Relaxed surfaces of ZnIn2TeAs2 (Cc)

Miller indices refer to the conventional cell with roughly a = 7.5 Å, b = 13.0 Å, c = 7.5 Å, beta = 109.5°. A slab's termination, or an adsorbate's site, needn't be the most stable one. Unless it was free, the lattice is the bulk crystal's, which may come from another functional.

A (010) slab (8 As, 8 In, 4 Te and 4 Zn atoms), relaxed in r2SCAN:
24
Lattice="7.4799 0 0 2.483 7.0601 0 0 0 25.2899" pbc="T T F"
As 5.055 6.16 6.924
Te 7.364 2.737 7.066
In 0.331 0.029 7.787
Zn 5.069 3.924 7.811
In 3.715 0.053 9.094
As 3.673 2.685 9.326
In 8.673 3.561 9.475
As 8.631 6.197 9.56
Zn 7.317 0.092 11.511
As 7.377 2.534 11.537
In 4.87 3.347 11.583
Te 4.859 6.236 11.561
In 8.609 3.347 13.707
Te 8.599 6.236 13.729
Zn 3.577 0.092 13.779
As 3.637 2.534 13.753
As 4.892 6.197 15.73
In 4.933 3.561 15.815
As 7.413 2.685 15.964
In 7.455 0.053 16.196
In 4.071 0.029 17.503
Zn 8.809 3.924 17.479
Te 3.624 2.737 18.224
As 8.795 6.16 18.366

A (101) slab (20 As, 20 In, 10 Te and 10 Zn atoms), relaxed in r2SCAN with the first 12 atoms held:
60
Lattice="12.2108 0 0 0 12.9707 0 0 0 23.2579" pbc="T T F"
Te 4.572 1.01 11.547
Te 10.678 5.475 11.547
Zn 0.01 7.705 11.495
Zn 6.115 11.751 11.495
In 0.088 3.1 11.615
In 6.194 3.385 11.615
As 10.741 9.638 11.61
As 4.636 9.818 11.61
As 10.627 1.076 11.713
As 4.521 5.409 11.713
In 6.007 7.582 11.763
In 12.112 11.874 11.763
As 4.414 9.687 7.048
As 10.52 9.769 7.048
As 4.375 1.041 7.054
Te 10.59 1.03 7.127
As 10.48 5.444 7.054
Te 4.485 5.456 7.127
In 5.781 3.028 7.844
In 11.886 3.457 7.844
In 11.762 7.602 7.799
Zn 5.631 7.771 7.76
Zn 11.736 11.685 7.76
In 5.657 11.854 7.799
Zn 3.15 1.178 9.175
Zn 9.255 5.307 9.175
Te 7.652 7.482 9.399
In 3.196 9.595 9.376
In 9.301 9.861 9.376
Te 1.546 11.974 9.399
As 1.656 3.127 9.478
As 7.762 3.358 9.478
In 9.071 1.069 9.561
In 2.966 5.416 9.561
As 1.49 7.586 9.561
As 7.595 11.87 9.561
As 7.764 3.137 13.743
As 1.658 3.348 13.743
Te 1.547 7.465 13.702
Te 7.652 11.991 13.702
Zn 9.282 1.187 13.762
Zn 3.176 5.298 13.762
In 9.296 9.632 13.838
In 3.19 9.824 13.838
As 7.589 7.607 13.87
As 1.484 11.849 13.87
In 2.936 1.058 13.995
In 9.041 5.427 13.995
In 5.778 3.092 15.398
In 11.883 3.393 15.398
Zn 5.744 7.775 15.398
Zn 11.849 11.681 15.398
In 11.64 7.626 15.584
In 5.534 11.83 15.584
Te 10.61 0.998 16.065
Te 4.505 5.488 16.065
As 4.365 1.095 16.249
As 10.47 5.39 16.249
As 4.396 9.601 16.184
As 10.502 9.855 16.184

A (110) slab (8 As, 8 In, 4 Te and 4 Zn atoms), relaxed in r2SCAN with the first 9 atoms held:
24
Lattice="7.4799 0 0 1.2415 7.3838 0 0 0 25.8216" pbc="T T F"
In 1.215 2.59 10.705
As 3.714 2.18 11.413
In 5.022 4.458 11.462
As 7.488 4.234 12.36
Zn 1.148 6.386 12.451
Te 3.659 6.123 13.371
Zn 3.646 1.144 13.616
Te 6.158 0.514 14.337
In 7.52 3.021 14.698
Te 4.946 1.916 6.953
Te 1.164 3.742 8.037
Zn 6.016 3.954 7.975
In 2.412 6.005 9.028
As 4.993 5.789 9.168
In 4.882 0.804 9.451
As 7.339 0.344 10.417
As 2.513 2.414 15.396
In 3.639 4.756 15.904
As 6.229 4.451 16.497
In 7.611 6.719 17.023
In 2.82 0.729 17.386
Zn 5.733 2.654 17.887
As 2.526 6.081 17.891
As 4.988 0.693 18.85

A (13-3) slab (20 As, 20 In, 10 Te and 10 Zn atoms), relaxed in r2SCAN with the first 12 atoms held:
60
Lattice="12.9647 0 0 4.3276 12.2306 0 0 0 23.2358" pbc="T T F"
As 0.503 0.656 11.541
In 2.671 2.152 11.49
As 4.914 0.789 11.613
In 11.456 2.346 11.611
Te 13.473 6.741 11.627
As 4.912 6.911 11.618
As 9.058 6.9 11.631
Zn 6.988 8.185 11.608
In 11.174 8.469 11.632
In 15.765 8.484 11.627
Te 9.078 0.725 11.698
Zn 6.847 2.265 11.746
As 4.932 0.555 7.033
As 9.049 0.571 7.012
As 4.806 6.591 7.056
As 9.283 6.671 7.053
Te 0.506 0.588 7.158
Te 13.386 6.786 7.16
Zn 6.991 1.642 7.699
In 7.044 7.779 7.688
In 11.055 1.934 7.839
In 2.927 1.952 7.807
In 15.783 8.058 7.838
Zn 11.11 8.01 7.857
In 13.437 11.368 9.221
Zn 13.468 5.223 9.312
In 9.278 5.472 9.403
As 11.297 9.847 9.391
In 9.31 11.574 9.378
Te 7.014 3.667 9.453
As 2.563 3.89 9.483
As 11.408 3.904 9.476
In 4.733 5.399 9.451
Te 6.921 9.929 9.542
As 15.712 10.044 9.487
Zn 4.717 11.506 9.508
As 6.962 3.809 13.636
As 11.43 3.928 13.746
In 9.156 5.253 13.709
Te 6.985 9.806 13.758
As 11.393 10.031 13.752
As 15.547 9.963 13.8
Zn 13.497 11.285 13.847
Te 2.584 3.756 13.878
In 4.906 5.467 13.857
In 4.701 11.552 13.853
In 9.236 11.583 13.865
Zn 13.4 5.401 14.032
In 6.735 1.953 15.414
In 11.542 1.954 15.42
In 15.657 7.921 15.449
In 11.531 8.038 15.393
Zn 2.659 1.637 15.517
Zn 6.785 7.865 15.504
Te 9.142 0.596 16.095
As 0.592 0.55 16.173
As 4.721 0.561 16.197
As 13.511 6.611 16.168
As 4.852 6.665 16.196
Te 9.104 6.758 16.152
